Relaxed surfaces of P8Mg8Th6N6Na2HRb (P3m1)

Miller indices refer to the conventional cell with roughly a = 4.1 Å, c = 43.3 Å. A slab's termination, or an adsorbate's site, needn't be the most stable one. Unless it was free, the lattice is the bulk crystal's, which may come from another functional.

A (0001) slab (1 H, 8 Mg, 6 N, 2 Na, 8 P, 1 Rb and 6 Th atoms), relaxed in r2SCAN+rVV10 with the first 25 atoms held:
32
Lattice="4.1464 0 0 -2.0732 3.5909 0 0 0 56.3511" pbc="T T F"
Mg 0 0 12.663
P 2.073 1.197 13.467
Th 0 2.394 15.522
N 0 0 16.072
N 0 2.394 17.872
Th 0 0 18.374
P 2.073 1.197 20.503
Mg 0 2.394 21.212
Mg 2.073 1.197 23.129
P 0 2.394 23.919
Th 0 0 25.976
N 2.073 1.197 26.525
N 0 0 28.325
Th 2.073 1.197 28.827
P 0 2.394 30.956
Mg 0 0 31.666
Mg 0 2.394 33.582
P 0 0 34.372
Th 2.073 1.197 36.429
N 0 2.394 36.978
N 2.073 1.197 38.778
Th 0 2.394 39.281
P 0 0 41.408
Mg 2.073 1.197 42.128
Mg 0 0 44.027
Rb 0 2.394 7.92
P 0 0 10.028
Mg 2.073 1.197 10.771
P 2.073 1.197 44.82
Na 0 2.394 46.128
Na 2.073 1.197 48.293
H 0 2.394 48.407

A (10-13) slab (3 H, 24 Mg, 18 N, 6 Na, 24 P, 3 Rb and 18 Th atoms), relaxed in r2SCAN+rVV10 with the first 45 atoms held:
96
Lattice="4.1464 0 0 2.0732 45.0795 0 0 0 29.0094" pbc="T T F"
P 2.073 41.852 12.119
P 2.073 32.576 12.301
Th 2.073 13.112 12.442
Mg 4.146 8.2 12.465
P 4.146 28.954 12.642
N 2.073 24.367 12.746
Mg 2.073 44.405 12.747
Rb 4.146 39.543 12.783
N 2.073 15.393 13.003
P 4.146 10.828 13.112
Na 2.073 35.737 13.079
Th 2.073 26.603 13.296
Mg 4.146 31.498 13.268
P 2.073 7.225 13.458
N 4.146 2.636 13.562
Mg 2.073 18.636 13.801
Th 4.146 23.548 13.777
Th 4.146 4.872 14.112
Mg 2.073 9.775 14.086
N 4.146 25.829 14.339
P 2.073 21.265 14.448
Th 2.073 1.816 14.592
Mg 2.073 41.992 14.618
P 4.146 17.662 14.794
N 2.073 13.072 14.897
Na 2.073 33.215 14.924
Mg 4.146 29.081 15.139
N 2.073 4.098 15.154
P 2.073 44.614 15.264
Th 2.073 15.308 15.448
Mg 4.146 20.211 15.422
H 2.073 35.459 15.476
P 4.146 40.994 15.605
P 4.146 31.718 15.788
Th 4.146 12.253 15.928
Mg 2.073 7.342 15.952
P 2.073 28.096 16.129
N 4.146 23.509 16.233
Mg 4.146 43.547 16.234
Rb 2.073 38.685 16.27
N 4.146 14.535 16.49
P 2.073 9.97 16.599
Na 4.146 34.879 16.566
Th 4.146 25.745 16.783
Mg 2.073 30.64 16.755
Na 2.073 33.817 6.778
H 2.073 36.038 6.814
Na 4.146 36.069 7.509
Mg 4.146 30.734 8.273
P 4.146 33.221 8.496
P 2.073 29.608 9.004
N 4.146 25.234 9.619
Mg 2.073 32.368 9.687
Th 4.146 27.375 10.035
Th 2.073 24.378 10.359
N 2.073 3.434 10.506
Mg 4.146 19.569 10.462
Th 2.073 5.514 10.84
P 4.146 22.057 10.87
N 2.073 26.716 10.946
Th 4.146 2.519 11.24
P 2.073 18.414 11.198
Na 4.146 34.209 11.205
Mg 4.146 42.891 11.323
Mg 2.073 29.949 11.58
P 2.073 0.333 11.669
N 4.146 5.044 11.66
N 4.146 13.959 11.676
Mg 2.073 21.116 11.913
Th 4.146 16.095 12.129
H 4.146 36.274 12.453
N 2.073 1.69 16.906
P 4.146 6.392 16.887
Th 2.073 22.772 17.113
Mg 4.146 17.714 17.334
Th 2.073 4.047 17.64
N 2.073 24.919 17.554
Mg 4.146 8.922 17.678
Th 4.146 1.036 17.847
P 4.146 20.504 18.02
N 4.146 3.184 18.227
Mg 4.146 41.059 18.153
N 4.146 12.169 18.263
P 2.073 16.838 18.382
Mg 2.073 19.313 18.748
P 4.146 43.889 18.832
Th 4.146 14.46 18.89
Th 2.073 11.461 19.209
P 2.073 40.233 19.343
Mg 4.146 6.341 19.465
Mg 2.073 42.731 19.515
N 2.073 13.628 19.616
P 4.146 9.295 20.218
P 2.073 5.548 20.466
Mg 2.073 8.011 20.85
Rb 4.146 39.676 21.618

A (11-21) slab (5 H, 40 Mg, 30 N, 10 Na, 40 P, 5 Rb and 30 Th atoms), relaxed in r2SCAN+rVV10 with the first 60 atoms held:
160
Lattice="7.1817 0 0 3.5909 43.8225 0 0 0 26.1536" pbc="T T F"
P 4.788 34.786 11.172
Na 9.576 36.031 11.231
Na 4.788 38.037 11.326
H 9.576 38.34 11.341
Rb 9.576 41.658 11.498
Mg 1.197 0.649 11.631
P 7.182 43.739 11.596
Mg 3.591 2.543 11.721
P 1.197 3.346 11.759
Th 5.985 5.399 11.856
N 3.591 5.948 11.882
N 5.985 7.746 11.967
Th 3.591 8.248 11.991
P 1.197 10.375 12.092
Mg 5.985 11.083 12.125
Mg 1.197 12.998 12.216
P 5.985 13.787 12.253
Th 3.591 15.842 12.351
N 8.379 16.39 12.377
N 3.591 18.188 12.462
Th 8.379 18.69 12.486
P 5.985 20.816 12.586
Mg 3.591 21.525 12.62
Mg 5.985 23.439 12.71
P 3.591 24.229 12.748
Th 8.379 26.283 12.845
N 5.985 26.831 12.871
N 8.379 28.629 12.956
Th 5.985 29.131 12.98
P 3.591 31.256 13.081
Mg 8.379 31.975 13.115
Mg 3.591 33.873 13.205
P 8.379 34.688 13.243
Na 5.985 35.933 13.302
Na 8.379 37.939 13.397
H 5.985 38.242 13.412
Rb 5.985 41.56 13.569
Mg 4.788 0.551 13.702
P 3.591 43.641 13.667
Mg 7.182 2.445 13.792
P 4.788 3.248 13.83
Th 2.394 5.301 13.927
N 7.182 5.85 13.953
N 2.394 7.648 14.038
Th 7.182 8.15 14.062
P 4.788 10.277 14.163
Mg 2.394 10.985 14.196
Mg 4.788 12.9 14.287
P 2.394 13.689 14.324
Th 7.182 15.744 14.422
N 4.788 16.292 14.447
N 7.182 18.09 14.533
Th 4.788 18.592 14.556
P 2.394 20.718 14.657
Mg 7.182 21.427 14.691
Mg 2.394 23.341 14.781
P 7.182 24.131 14.819
Th 4.788 26.185 14.916
N 2.394 26.733 14.942
N 4.788 28.531 15.027
Rb 2.689 1.208 7.494
P 0.931 10.492 7.859
Mg 5.812 11.343 8.003
P 5.782 13.973 8.046
Mg 8.079 12.981 8.205
P 6.066 21.063 8.284
Th 3.512 16.045 8.505
N 8.465 16.594 8.53
Mg 3.697 21.805 8.506
P 3.495 24.399 8.49
N 3.432 18.304 8.646
Th 8.405 18.794 8.588
Mg 5.864 23.584 8.588
P 3.713 31.436 8.816
Na 5.938 36.047 8.822
P 8.404 34.81 8.881
Th 8.35 26.531 8.977
N 6.123 27.036 9.032
Mg 8.521 32.208 8.961
N 8.255 28.769 9.125
Th 6.033 29.247 9.094
Mg 3.509 33.92 9.163
P 0.149 0.356 9.267
Na 8.293 37.873 9.311
P 4.566 3.424 9.561
H 6.169 38.105 9.607
Mg 6.993 2.822 9.67
Mg 2.364 10.881 9.823
Mg 5.064 0.866 9.906
Th 2.322 5.555 10.028
N 7.29 6.032 10.037
Th 7.256 8.34 10.034
P 4.77 10.396 10.06
Mg 4.742 13.029 10.136
N 2.251 7.784 10.215
P 2.347 13.849 10.154
Th 7.158 15.861 10.274
N 4.767 16.458 10.384
N 7.177 18.308 10.449
Th 4.772 18.842 10.425
P 2.384 20.916 10.485
Mg 7.137 21.608 10.47
Mg 2.424 23.549 10.586
P 7.186 24.315 10.653
Th 4.795 26.314 10.785
N 2.399 26.903 10.858
N 4.804 28.743 10.944
Th 9.58 29.293 10.935
P 7.199 31.374 10.963
Mg 4.781 32.07 11.005
Mg 7.226 34.036 11.025
Th 2.389 29.101 15.061
P 7.208 31.163 15.212
Mg 4.787 31.865 15.246
Mg 7.268 33.809 15.425
P 4.857 34.565 15.46
Na 9.614 35.757 15.459
H 9.651 38.062 15.593
Na 4.976 37.688 15.665
Mg 3.545 2.349 15.844
P 1.179 3.201 15.936
N 3.641 5.772 15.916
P 7.168 43.551 15.869
Mg 1.146 0.416 15.964
Th 6.017 5.172 15.96
Th 3.582 8.109 15.986
N 6.017 7.615 16.164
Mg 6.042 11.063 16.161
Rb 9.738 41.425 16.249
Mg 8.213 12.863 16.283
Th 3.531 15.732 16.266
N 8.494 16.23 16.272
N 3.444 17.956 16.33
P 1.231 10.265 16.377
Th 8.416 18.468 16.396
P 5.834 13.54 16.529
Mg 3.724 21.419 16.699
Th 8.353 26.164 16.748
N 6.132 26.677 16.74
P 6.103 20.654 16.842
Mg 5.869 23.2 16.787
N 8.262 28.417 16.834
Th 6.041 28.884 16.898
P 3.49 23.972 16.972
Mg 8.545 31.76 17.291
Mg 3.554 33.48 17.33
Mg 5.156 0.656 17.442
P 3.735 30.987 17.374
H 6.253 37.686 17.441
Na 8.378 37.326 17.562
Th 2.451 5.16 17.745
P 8.444 34.326 17.666
N 7.391 5.698 17.841
N 2.371 7.434 17.838
Na 5.996 35.513 17.95
Th 7.403 7.877 17.965
Mg 7.072 2.544 18.056
P 4.631 3.133 18.06
P 0.128 0.057 18.321
Rb 2.918 0.392 19.788

A (01-11) slab (3 H, 24 Mg, 18 N, 6 Na, 24 P, 3 Rb and 18 Th atoms), relaxed in r2SCAN+rVV10 with the first 41 atoms held:
96
Lattice="4.1464 0 0 -2.0732 43.9204 0 0 0 28.6818" pbc="T T F"
P 2.073 0.504 12.211
N 2.073 29.348 12.247
P 0 14.441 12.268
Th 2.073 27.007 12.439
Mg 0 11.744 12.49
N 0 8.414 12.763
Th 0 6.072 12.955
Mg 0 34.678 13.01
Th 2.073 19.431 13.06
N 2.073 17.136 13.248
P 0 32.067 13.225
Mg 2.073 13.752 13.526
Rb 2.073 42.446 13.574
P 2.073 11.135 13.741
P 0 25.055 13.8
H 2.073 39.135 13.846
Mg 0 22.358 14.021
Na 2.073 36.832 14.035
P 2.073 4.122 14.316
N 0 19.028 14.294
Mg 2.073 1.43 14.537
Th 0 16.687 14.486
Th 2.073 30.045 14.591
N 2.073 27.75 14.78
Th 0 9.111 15.108
Mg 2.073 24.366 15.057
Na 0 38.931 15.063
N 0 6.816 15.296
P 2.073 21.749 15.272
P 0 35.687 15.33
Mg 0 3.418 15.575
Mg 0 32.98 15.552
P 0 0.798 15.79
P 2.073 14.735 15.847
N 0 29.642 15.825
Th 0 27.301 16.017
Mg 2.073 12.037 16.069
N 2.073 8.708 16.342
Th 2.073 6.366 16.534
Th 0 19.725 16.639
Mg 2.073 34.972 16.589
Th 0 8.518 8.341
P 2.073 14.315 8.439
Mg 0 15.386 8.526
N 0 6.405 8.593
N 2.073 8.233 9.251
Th 2.073 5.77 9.552
Mg 2.073 12.231 9.662
Th 0 19.092 9.789
N 0 16.934 9.913
P 2.073 24.952 10.012
Mg 0 26.033 9.965
Na 0 36.255 10.136
P 0 10.785 10.156
H 0 38.445 10.63
P 0 3.778 10.684
N 2.073 18.768 10.684
Th 2.073 16.253 10.979
Mg 0 1.267 11.138
Mg 2.073 22.846 11.198
N 0 27.626 11.312
Th 0 29.748 11.273
Na 2.073 38.548 11.334
Th 2.073 8.904 11.642
P 0 21.346 11.645
N 2.073 6.531 11.742
P 2.073 35.264 11.65
Mg 2.073 3.152 11.981
Mg 2.073 32.848 11.971
P 2.073 32.385 16.724
N 0 17.199 16.924
Mg 0 13.885 16.967
P 0 11.521 17.433
N 2.073 19.053 17.437
P 2.073 25.42 17.455
Rb 0 42.767 17.483
H 0 39.435 17.573
Na 0 37.037 17.679
Th 2.073 16.976 17.815
Mg 2.073 22.166 17.793
P 0 4.573 17.999
Th 0 30.471 18.129
Mg 0 1.698 18.196
Mg 0 24.24 18.281
N 0 27.926 18.415
Na 2.073 38.864 18.775
P 0 21.871 18.935
N 2.073 29.781 18.887
Mg 2.073 3.704 19.054
P 2.073 36.024 19.095
Mg 2.073 33.097 19.229
Th 2.073 27.716 19.313
P 2.073 1.313 19.649
Mg 0 35.006 20.101
P 0 32.551 20.372
Rb 0 1.454 21.978

A (10-11) slab (3 H, 24 Mg, 18 N, 6 Na, 24 P, 3 Rb and 18 Th atoms), relaxed in r2SCAN+rVV10 with the first 35 atoms held:
96
Lattice="4.1464 0 0 2.0732 43.9204 0 0 0 26.5123" pbc="T T F"
P 2.073 3.143 11.292
Mg 2.073 33.797 11.405
P 4.146 20.672 11.529
Mg 4.146 23.289 11.744
P 2.073 10.156 11.867
N 4.146 26.674 12.021
Mg 2.073 12.773 12.082
Th 4.146 28.968 12.209
P 2.073 43.544 12.204
Mg 4.146 2.244 12.419
N 2.073 16.158 12.359
Th 2.073 18.452 12.548
N 4.146 5.641 12.698
Na 4.146 35.755 12.766
Th 4.146 7.936 12.886
H 4.146 38.058 12.955
Th 2.073 26.029 13.169
Rb 4.146 41.37 13.227
N 2.073 28.37 13.361
Th 4.146 15.513 13.508
Mg 2.073 31.708 13.635
N 4.146 17.854 13.7
Th 2.073 4.996 13.846
P 2.073 34.415 13.857
N 2.073 7.338 14.038
Mg 4.146 21.183 13.973
Na 2.073 37.659 14.123
P 4.146 23.881 14.194
Mg 2.073 10.667 14.311
P 2.073 13.365 14.532
Mg 4.146 0.158 14.65
P 4.146 30.893 14.769
P 4.146 2.85 14.871
Mg 4.146 33.504 14.983
P 2.073 20.379 15.108
P 2.073 20.795 7.891
Mg 4.146 22.143 8.139
P 4.146 10.174 8.207
P 2.073 0.122 8.441
Mg 4.146 12.521 8.455
Mg 4.146 1.302 8.664
N 2.073 26.959 8.847
Na 2.073 35.807 8.769
Th 2.073 29.087 8.859
Rb 2.073 41.65 9.026
N 4.146 16.547 9.098
Th 4.146 18.743 9.168
N 2.073 6.041 9.464
Th 2.073 8.226 9.481
H 2.073 38.101 9.587
Th 4.146 26.237 9.718
N 4.146 28.69 9.769
Th 2.073 15.852 9.991
Mg 4.146 32.173 9.995
P 4.146 34.64 10.148
N 2.073 18.209 10.217
Th 4.146 5.308 10.356
Mg 2.073 21.45 10.354
P 2.073 24.013 10.382
Na 4.146 37.752 10.426
N 4.146 7.734 10.57
Mg 4.146 10.785 10.666
P 4.146 13.567 10.763
Mg 2.073 0.474 10.973
P 2.073 31.152 11.036
Mg 2.073 23.175 15.348
N 2.073 26.193 15.473
P 4.146 10.011 15.724
Mg 4.146 12.532 15.658
N 4.146 15.788 15.809
Th 2.073 28.673 15.857
Mg 2.073 2.046 16.008
Th 4.146 18.11 16.061
N 2.073 5.276 16.178
P 4.146 43.387 16.164
Th 2.073 7.605 16.423
Na 2.073 35.375 16.399
N 4.146 27.896 16.545
Th 4.146 25.704 16.571
H 2.073 37.778 16.699
Th 2.073 15.215 16.901
N 2.073 17.441 16.958
Th 4.146 4.715 17.236
N 4.146 6.933 17.275
Mg 4.146 31.194 17.315
Rb 2.073 41.295 17.407
Mg 2.073 21.353 17.479
P 4.146 34.146 17.611
Mg 2.073 11.738 17.726
P 2.073 23.699 17.8
Na 4.146 36.987 17.793
Mg 4.146 1.276 18.019
P 4.146 13.187 18.095
P 2.073 30.51 18.39
P 2.073 2.669 18.468
Mg 2.073 32.979 18.46
